Relaxed structures: In0.8125Al0.125Ga0.0625As/In0.3125Al0.6875As0.25Sb0.75 on In0.875Al0.125As(001)

Each layer is strained to the substrate's lattice, and an alloy is one quasirandom cell.

A superlattice of the two layers (Al19As30GaIn28Sb18), relaxed in r2SCAN:
96
Lattice="8.5334 0 0 0 8.5334 0 0 0 36.7137" pbc="T T T"
In 8.493 4.339 0.704
Al 4.303 4.325 0.826
In 4.306 8.49 0.805
In 8.487 8.463 0.785
As 2.203 4.296 2.146
As 6.328 4.39 2.267
As 2.123 8.521 2.256
As 6.404 8.422 2.382
In 2.138 2.166 3.732
In 6.396 2.163 3.732
In 2.14 6.381 3.75
Al 6.39 6.381 3.757
As 4.367 6.394 5.169
As 8.431 6.384 5.158
As 4.278 2.138 5.269
As 8.522 2.144 5.265
In 4.302 8.497 6.748
In 4.304 4.301 6.754
In 8.494 4.301 6.757
In 8.492 8.493 6.755
As 2.134 4.272 8.22
As 2.141 8.527 8.24
As 6.397 4.359 8.339
As 6.385 8.431 8.358
In 2.155 2.147 9.766
In 6.384 2.141 9.773
In 2.151 6.386 9.755
Ga 6.38 6.379 9.765
As 8.435 6.393 11.144
As 4.36 6.303 11.222
As 8.529 2.13 11.267
As 4.278 2.226 11.34
Al 4.3 4.298 12.696
In 8.497 4.301 12.737
In 4.299 8.496 12.713
In 8.496 8.488 12.725
As 2.252 4.283 14.088
As 6.273 4.365 14.196
As 2.135 8.521 14.194
As 6.392 8.429 14.293
In 2.181 2.161 15.672
In 6.362 2.15 15.658
In 2.18 6.373 15.681
Al 6.357 6.377 15.656
As 8.422 6.305 17.025
As 8.52 2.213 17.146
As 4.385 6.415 17.165
As 4.292 2.102 17.279
Al 8.472 4.297 18.445
Al 4.328 4.29 18.477
Al 4.305 8.488 18.582
In 8.498 8.486 18.559
Sb 2.124 4.303 19.9
As 2.239 8.495 19.922
Sb 6.41 4.356 20.108
As 6.295 8.437 20.061
In 2.176 2.048 21.502
In 6.37 2.01 21.625
In 2.155 6.488 21.598
Al 6.375 6.546 21.632
Sb 0.052 1.99 23.267
Sb 4.33 6.453 23.314
Sb 8.468 6.554 23.259
Sb 4.225 2.098 23.367
Al 4.267 4.285 24.817
In 8.522 4.26 24.835
Al 4.166 8.529 24.948
Al 0.118 0.017 24.987
As 2.164 0.02 26.425
Sb 6.388 0.026 26.407
Sb 6.287 4.236 26.496
Sb 2.235 4.259 26.482
Al 2.173 6.532 27.861
Al 2.258 2.011 27.956
Al 6.262 2.089 28.048
Al 6.368 6.432 27.952
Sb 0.008 2.137 29.406
Sb 0.03 6.394 29.4
As 4.246 2.036 29.5
Sb 4.24 6.47 29.503
Al 4.249 4.149 30.819
Al 0.009 4.267 30.933
Al 4.266 0.084 31.088
In 8.517 8.531 31.188
Sb 2.165 4.232 32.416
Sb 6.359 4.337 32.42
As 2.268 0.046 32.538
As 6.249 8.488 32.588
Al 6.317 6.48 34.022
In 6.352 2.104 34.103
In 2.217 6.462 34.073
In 2.194 2.086 34.176
Sb 8.436 6.443 35.593
Sb 8.511 2.097 35.81
Sb 4.372 6.318 35.802
Sb 4.305 2.229 35.96
